Relaxed structures: Pnnm RuP2(010) on Cm ScAl3N4(010) [wurtzite (11-20)]

4 cells of RuP2(010) on 1 of ScAl3N4(010), with [10-1] along [001]; the film is strained by +0.7% and −4.8% in the plane and +1.1% along its normal. The learned potential PET-MAD placed the film on the substrate, for up to three pairs of terminations. DFT then relaxed up to 6 Å on each side of the interface, with the rest of the substrate held and the rest of the film rigid, and the same atoms of each slab alone.

The interface (36 Al, 48 N, 64 P, 32 Ru and 12 Sc atoms), relaxed in r2SCAN+rVV10:
192
Lattice="5.592 0 0 0.0003 10.1111 0 0 0 56" pbc="T T F"
Sc 2.716 4.989 7.144
N 4.553 9.406 7.225
N 4.642 4.471 7.428
N 2.858 1.934 7.51
N 2.779 6.927 7.505
Al 3.014 0.13 7.595
Al 4.407 7.66 7.629
Al 4.484 2.709 7.722
N 1.727 4.414 8.839
Sc 0.026 10.06 8.82
Al 5.574 5.096 8.918
N 0.006 2.033 9.016
Al 1.829 2.548 8.965
N 0.002 7.06 8.973
Al 1.869 7.601 8.961
N 2.005 9.515 8.958
Sc 2.772 5.04 10.497
N 4.581 9.48 10.497
Al 2.841 0.035 10.565
N 2.82 2.008 10.569
Al 4.686 2.615 10.606
N 4.776 4.523 10.562
N 2.784 7.117 10.584
Al 4.636 7.603 10.59
N 0.002 2.079 12.15
Al 1.863 2.544 12.15
N 1.758 4.414 12.15
Al 0.037 5.108 12.15
N 0.039 7.068 12.15
Al 1.907 7.681 12.15
N 1.998 9.583 12.15
Sc 0.002 10.11 12.15
Al 2.833 0.052 13.751
N 2.835 2.012 13.751
Al 4.702 2.625 13.751
N 4.794 4.527 13.751
Sc 2.797 5.054 13.751
N 2.798 7.134 13.751
Al 4.659 7.6 13.751
N 4.554 9.47 13.751
N 0.002 2.079 15.352
Al 1.863 2.544 15.352
N 1.758 4.414 15.352
Al 0.037 5.108 15.352
N 0.039 7.068 15.352
Al 1.907 7.681 15.352
N 1.998 9.583 15.352
Sc 0.002 10.11 15.352
Al 2.833 0.052 16.953
N 2.835 2.012 16.953
Al 4.702 2.625 16.953
N 4.794 4.527 16.953
Sc 2.797 5.054 16.953
N 2.798 7.134 16.953
Al 4.659 7.6 16.953
N 4.554 9.47 16.953
N 0.002 2.079 18.553
Al 1.863 2.544 18.554
N 1.758 4.414 18.554
Al 0.037 5.108 18.553
N 0.039 7.068 18.553
Al 1.907 7.681 18.553
N 1.998 9.583 18.553
Sc 0.002 10.11 18.554
Al 2.837 0.062 20.131
N 4.791 4.509 20.145
N 2.805 7.106 20.117
Al 4.649 7.611 20.131
N 2.819 2.027 20.162
Al 4.697 2.61 20.166
Sc 2.792 5.027 20.194
N 4.57 9.495 20.183
Al 1.822 2.578 21.746
Al 0.014 5.1 21.743
N 0.018 7.073 21.711
Al 1.891 7.636 21.688
N 1.992 9.55 21.685
N 5.572 2.045 21.793
N 1.755 4.443 21.837
Sc 0.007 10.077 21.831
Al 2.827 0.074 23.217
N 2.781 2.024 23.324
N 4.736 4.477 23.3
N 2.791 7.053 23.254
Al 4.605 7.589 23.295
Al 4.645 2.583 23.391
N 4.522 9.47 23.449
Sc 2.741 4.978 23.565
Al 1.807 7.618 24.727
N 1.837 9.546 24.687
Al 5.576 5.21 24.802
N 0.033 7.088 24.789
Al 1.796 2.521 24.914
N 5.501 1.864 25.009
N 1.561 4.35 25.137
Sc 5.417 9.732 25.277
P 2.784 0.205 25.876
P 0.031 2.119 26.708
P 4.215 4.67 26.687
P 2.786 7.281 26.828
Ru 2.163 1.722 27.438
Ru 0.813 4.219 27.426
Ru 4.968 6.716 27.452
Ru 3.677 9.242 27.615
P 0.261 8.904 28.031
P 4.287 1.272 28.221
P 2.934 3.759 28.178
P 1.503 6.32 28.24
P 1.566 1.307 29.63
P 0.174 3.829 29.587
P 4.355 6.345 29.579
P 3.021 8.838 29.732
Ru 5.03 1.726 30.397
Ru 3.637 4.241 30.385
Ru 2.218 6.747 30.419
Ru 0.874 9.311 30.378
P 1.488 4.657 31.149
P 0.081 7.21 31.132
P 2.888 2.156 31.163
P 4.335 9.73 31.205
P 0.096 2.132 32.605
P 4.29 4.66 32.605
P 2.892 7.187 32.605
P 1.494 9.715 32.605
Ru 2.233 1.716 33.368
Ru 0.835 4.244 33.368
Ru 5.029 6.772 33.368
Ru 3.631 9.3 33.368
P 4.371 1.296 34.139
P 2.973 3.824 34.139
P 1.575 6.352 34.139
P 0.177 8.88 34.139
P 1.574 1.294 35.579
P 0.176 3.821 35.579
P 4.37 6.349 35.579
P 2.972 8.877 35.579
Ru 5.029 1.715 36.348
Ru 3.631 4.243 36.348
Ru 2.234 6.771 36.348
Ru 0.836 9.299 36.348
P 2.89 2.135 37.112
P 1.492 4.662 37.112
P 0.094 7.19 37.112
P 4.288 9.718 37.112
P 0.096 2.132 38.559
P 4.29 4.66 38.559
P 2.892 7.187 38.559
P 1.494 9.715 38.559
Ru 2.233 1.716 39.322
Ru 0.835 4.244 39.322
Ru 5.029 6.772 39.322
Ru 3.631 9.3 39.322
P 4.371 1.296 40.092
P 2.973 3.824 40.092
P 1.575 6.352 40.092
P 0.177 8.88 40.092
P 1.574 1.294 41.533
P 0.176 3.821 41.533
P 4.37 6.349 41.533
P 2.972 8.877 41.533
Ru 5.029 1.715 42.301
Ru 3.631 4.243 42.301
Ru 2.234 6.771 42.301
Ru 0.836 9.299 42.301
P 2.89 2.135 43.065
P 1.492 4.662 43.065
P 0.094 7.19 43.065
P 4.288 9.718 43.065
P 0.092 2.135 44.53
P 4.286 4.663 44.53
P 2.888 7.191 44.53
P 1.49 9.719 44.53
Ru 2.23 1.71 45.258
Ru 0.832 4.237 45.258
Ru 5.026 6.765 45.258
Ru 3.628 9.293 45.258
P 4.354 1.286 46.078
P 2.956 3.814 46.078
P 1.558 6.342 46.078
P 0.16 8.869 46.078
P 1.555 1.272 47.462
P 0.157 3.8 47.462
P 4.351 6.327 47.462
P 2.953 8.855 47.462
Ru 5.013 1.699 48.173
Ru 3.615 4.227 48.173
Ru 2.217 6.754 48.173
Ru 0.819 9.282 48.173
P 2.83 2.128 49.01
P 1.432 4.656 49.01
P 0.034 7.184 49.01
P 4.228 9.711 49.01

The strained slab of Pnnm RuP2(010) alone (64 P and 32 Ru atoms), relaxed in r2SCAN+rVV10:
96
Lattice="5.592 0 0 0.0003 10.1111 0 0 0 35.84" pbc="T T F"
P 0.342 2.267 6.669
P 4.536 4.795 6.669
P 3.138 7.322 6.669
P 1.74 9.85 6.669
Ru 2.496 1.816 7.62
Ru 1.098 4.343 7.62
Ru 5.292 6.871 7.62
Ru 3.894 9.399 7.62
P 4.68 1.429 8.258
P 3.282 3.957 8.258
P 1.884 6.484 8.258
P 0.486 9.012 8.258
P 1.89 1.428 9.702
P 0.493 3.956 9.702
P 4.687 6.484 9.702
P 3.289 9.012 9.702
Ru 5.349 1.854 10.484
Ru 3.951 4.382 10.484
Ru 2.553 6.91 10.484
Ru 1.155 9.438 10.484
P 3.213 2.291 11.241
P 1.815 4.819 11.241
P 0.417 7.346 11.241
P 4.611 9.874 11.241
P 0.409 2.274 12.691
P 4.603 4.801 12.691
P 3.205 7.329 12.691
P 1.807 9.857 12.691
Ru 2.546 1.859 13.454
Ru 1.148 4.386 13.454
Ru 5.342 6.914 13.454
Ru 3.944 9.442 13.454
P 4.684 1.438 14.225
P 3.286 3.966 14.225
P 1.888 6.494 14.225
P 0.49 9.021 14.225
P 1.887 1.436 15.665
P 0.489 3.963 15.665
P 4.684 6.491 15.665
P 3.286 9.019 15.665
Ru 5.343 1.857 16.434
Ru 3.945 4.385 16.434
Ru 2.547 6.913 16.434
Ru 1.149 9.441 16.434
P 3.203 2.277 17.197
P 1.805 4.805 17.197
P 0.407 7.332 17.197
P 4.601 9.86 17.197
P 0.409 2.274 18.644
P 4.603 4.801 18.644
P 3.205 7.329 18.644
P 1.807 9.857 18.644
Ru 2.546 1.859 19.407
Ru 1.148 4.386 19.407
Ru 5.342 6.914 19.407
Ru 3.944 9.442 19.407
P 4.684 1.438 20.178
P 3.286 3.966 20.178
P 1.888 6.494 20.178
P 0.49 9.021 20.178
P 1.887 1.436 21.619
P 0.489 3.963 21.619
P 4.684 6.491 21.619
P 3.286 9.019 21.619
Ru 5.343 1.857 22.387
Ru 3.945 4.385 22.387
Ru 2.547 6.913 22.387
Ru 1.149 9.441 22.387
P 3.203 2.277 23.151
P 1.805 4.805 23.151
P 0.407 7.332 23.151
P 4.601 9.86 23.151
P 0.405 2.277 24.616
P 4.599 4.805 24.616
P 3.201 7.333 24.616
P 1.803 9.861 24.616
Ru 2.543 1.852 25.344
Ru 1.145 4.379 25.344
Ru 5.339 6.907 25.344
Ru 3.941 9.435 25.344
P 4.667 1.428 26.164
P 3.269 3.956 26.164
P 1.871 6.484 26.164
P 0.473 9.011 26.164
P 1.868 1.414 27.548
P 0.47 3.942 27.548
P 4.664 6.469 27.548
P 3.266 8.997 27.548
Ru 5.326 1.841 28.259
Ru 3.928 4.369 28.259
Ru 2.53 6.896 28.259
Ru 1.132 9.424 28.259
P 3.143 2.27 29.095
P 1.745 4.798 29.095
P 0.347 7.325 29.095
P 4.541 9.853 29.095
